Relaxed structures: Rh(001) on CaWO4(001) (scheelite structure)

The metal film is strained to fit the substrate, and the learned potential PET-MAD placed it. DFT then relaxed the substrate's upper half and the film's two nearest planes, with the rest of the film rigid.

The substrate's slab alone (16 Ca, 64 O and 16 W atoms), relaxed in r2SCAN+rVV10:
96
Lattice="10.4331 0 0 0 10.4331 0 0 0 29.3932" pbc="T T F"
O 4.069 0.885 5.5
O 9.285 0.885 5.5
O 1.153 4.341 5.501
O 6.37 4.341 5.501
O 4.069 6.101 5.5
O 9.285 6.101 5.5
O 1.153 9.557 5.501
O 6.37 9.557 5.501
W 0.002 0.004 6.503
W 5.219 0.004 6.503
Ca 2.61 2.612 6.505
Ca 7.827 2.612 6.505
W 0.002 5.221 6.503
W 5.219 5.221 6.503
Ca 2.61 7.829 6.505
Ca 7.827 7.829 6.505
O 0.915 1.295 7.402
O 6.132 1.295 7.402
O 4.304 3.931 7.402
O 9.52 3.931 7.402
O 0.915 6.512 7.402
O 6.132 6.512 7.402
O 4.304 9.147 7.402
O 9.52 9.147 7.402
O 3.473 1.25 8.287
O 8.69 1.25 8.287
O 1.745 3.975 8.285
O 6.961 3.975 8.285
O 3.473 6.466 8.287
O 8.69 6.466 8.287
O 1.745 9.191 8.285
O 6.961 9.191 8.285
W 2.61 0.003 9.245
W 7.826 0.003 9.245
Ca 0.001 2.611 9.237
Ca 5.218 2.611 9.237
W 2.61 5.219 9.245
W 7.826 5.219 9.245
Ca 0.001 7.827 9.237
Ca 5.218 7.827 9.237
O 1.349 0.814 10.221
O 6.566 0.814 10.221
O 3.867 4.403 10.221
O 9.084 4.403 10.221
O 1.349 6.03 10.221
O 6.566 6.03 10.221
O 3.867 9.62 10.221
O 9.084 9.62 10.221
O 3.843 1.789 11.102
O 9.059 1.789 11.102
O 1.375 3.428 11.101
O 6.592 3.428 11.101
O 3.843 7.005 11.102
O 9.059 7.005 11.102
O 1.375 8.645 11.101
O 6.592 8.645 11.101
Ca 0.001 0.001 12.074
Ca 5.218 0.001 12.074
W 2.609 2.609 12.097
W 7.826 2.609 12.097
Ca 0.001 5.217 12.074
Ca 5.218 5.217 12.074
W 2.609 7.825 12.097
W 7.826 7.825 12.097
O 1.727 1.36 13.041
O 6.943 1.36 13.041
O 3.492 3.858 13.04
O 8.708 3.858 13.04
O 1.727 6.576 13.041
O 6.943 6.576 13.041
O 3.492 9.075 13.04
O 8.708 9.075 13.04
O 4.29 1.326 13.908
O 9.506 1.326 13.908
O 0.93 3.892 13.908
O 6.146 3.892 13.908
O 4.29 6.543 13.908
O 9.506 6.543 13.908
O 0.93 9.108 13.908
O 6.146 9.108 13.908
Ca 2.61 0 14.813
Ca 7.827 0 14.813
W 0.003 2.608 14.806
W 5.219 2.608 14.806
Ca 2.61 5.217 14.813
Ca 7.827 5.217 14.813
W 0.003 7.825 14.806
W 5.219 7.825 14.806
O 1.143 1.72 15.811
O 6.36 1.72 15.811
O 4.08 3.496 15.812
O 9.296 3.496 15.812
O 1.143 6.937 15.811
O 6.36 6.937 15.811
O 4.08 8.713 15.812
O 9.296 8.713 15.812

The strained film alone (68 Rh atoms), relaxed in r2SCAN+rVV10:
68
Lattice="10.4331 0 0 0 10.4331 0 0 0 29.3932" pbc="T T F"
Rh 2.507 0.044 17.877
Rh 4.962 0.658 17.877
Rh 7.417 1.272 17.877
Rh 9.872 1.885 17.877
Rh 1.894 2.499 17.877
Rh 4.349 3.113 17.877
Rh 6.803 3.727 17.877
Rh 9.258 4.34 17.877
Rh 1.28 4.954 17.877
Rh 3.735 5.568 17.877
Rh 6.19 6.181 17.877
Rh 8.645 6.795 17.877
Rh 0.666 7.409 17.877
Rh 3.121 8.023 17.877
Rh 5.576 8.636 17.877
Rh 8.031 9.25 17.877
Rh 0.053 9.864 17.877
Rh 8.948 0.35 19.844
Rh 0.969 0.964 19.844
Rh 3.424 1.578 19.844
Rh 5.879 2.191 19.844
Rh 8.334 2.805 19.844
Rh 0.356 3.419 19.844
Rh 2.811 4.032 19.844
Rh 5.265 4.646 19.844
Rh 7.72 5.26 19.844
Rh 10.175 5.874 19.844
Rh 2.197 6.487 19.844
Rh 4.652 7.101 19.844
Rh 7.107 7.715 19.844
Rh 9.561 8.329 19.844
Rh 1.583 8.942 19.844
Rh 4.038 9.556 19.844
Rh 6.493 10.17 19.844
Rh 2.501 0.044 21.843
Rh 4.956 0.657 21.843
Rh 7.411 1.271 21.843
Rh 9.866 1.885 21.843
Rh 1.888 2.498 21.843
Rh 4.343 3.112 21.843
Rh 6.797 3.726 21.843
Rh 9.252 4.34 21.843
Rh 1.274 4.953 21.843
Rh 3.729 5.567 21.843
Rh 6.184 6.181 21.843
Rh 8.639 6.794 21.843
Rh 0.66 7.408 21.843
Rh 3.115 8.022 21.843
Rh 5.57 8.636 21.843
Rh 8.025 9.249 21.843
Rh 0.047 9.863 21.843
Rh 8.945 0.35 23.737
Rh 0.967 0.964 23.737
Rh 3.422 1.578 23.737
Rh 5.877 2.192 23.737
Rh 8.332 2.805 23.737
Rh 0.353 3.419 23.737
Rh 2.808 4.033 23.737
Rh 5.263 4.646 23.737
Rh 7.718 5.26 23.737
Rh 10.173 5.874 23.737
Rh 2.195 6.487 23.737
Rh 4.649 7.101 23.737
Rh 7.104 7.715 23.737
Rh 9.559 8.329 23.737
Rh 1.581 8.942 23.737
Rh 4.036 9.556 23.737
Rh 6.491 10.17 23.737
